Relaxed surfaces of Bi5O5ICl4 (P4/ncc)

Miller indices refer to the conventional cell with roughly a = 8.7 Å, c = 16.9 Å. A slab's termination, or an adsorbate's site, needn't be the most stable one. Unless it was free, the lattice is the bulk crystal's, which may come from another functional.

A (001) slab (20 Bi, 16 Cl, 4 I and 20 O atoms), relaxed in r2SCAN+rVV10:
60
Lattice="8.6685 0 0 0 8.6685 0 0 0 29.4657" pbc="T T F"
I 2.167 2.167 7.213
Cl 7.341 0.417 7.795
Cl 5.661 3.917 7.795
Cl 0.417 5.661 7.795
Cl 3.917 7.341 7.795
Bi 4.782 1.288 9.158
Bi 8.221 3.047 9.158
Bi 3.047 4.782 9.158
Bi 6.501 6.501 9.184
Bi 1.288 8.221 9.158
O 3.03 0.442 10.39
O 0.442 1.305 10.39
O 6.501 2.167 10.417
O 3.893 3.03 10.39
O 1.305 3.893 10.39
O 7.364 4.775 10.45
O 4.775 5.639 10.45
O 2.167 6.501 10.417
O 8.228 7.364 10.45
O 5.639 8.228 10.45
Bi 7.378 0.451 11.68
Bi 2.167 2.167 11.661
Bi 5.625 3.883 11.68
Bi 0.451 5.625 11.68
Bi 3.883 7.378 11.68
Cl 4.762 1.334 13.035
Cl 8.241 3.001 13.035
Cl 3.001 4.762 13.035
Cl 1.334 8.241 13.035
I 6.501 6.501 13.617
I 2.167 2.167 15.849
Cl 5.668 0.427 16.431
Cl 7.335 3.907 16.431
Cl 3.907 5.668 16.431
Cl 0.427 7.335 16.431
Bi 8.217 1.29 17.785
Bi 4.786 3.044 17.785
Bi 1.29 4.786 17.785
Bi 6.501 6.501 17.804
Bi 3.044 8.217 17.785
O 1.304 0.441 19.016
O 3.893 1.304 19.016
O 6.501 2.167 19.049
O 0.441 3.03 19.016
O 3.03 3.893 19.016
O 2.167 6.501 19.049
O 5.639 4.776 19.075
O 8.227 5.639 19.075
O 4.776 7.364 19.075
O 7.364 8.227 19.075
Bi 5.622 0.447 20.308
Bi 2.167 2.167 20.282
Bi 7.381 3.887 20.308
Bi 3.887 5.622 20.308
Bi 0.447 7.381 20.308
Cl 8.251 1.327 21.671
Cl 4.752 3.007 21.671
Cl 1.327 4.752 21.671
Cl 3.007 8.251 21.671
I 6.501 6.501 22.253
